Relaxed crystal structures

YCrSbO6 (P-31c), relaxed in r2SCAN+U:
{"group": "P-31c", "cell": {"a": 5.112, "c": 9.709}, "sites": [["Y", "2b", 0, 0, 0], ["Cr", "2c", "1/3", "2/3", 0.25], ["Sb", "2d", "2/3", "1/3", 0.25], ["O", "12i", 0.0093, 0.3649, 0.1408]]}
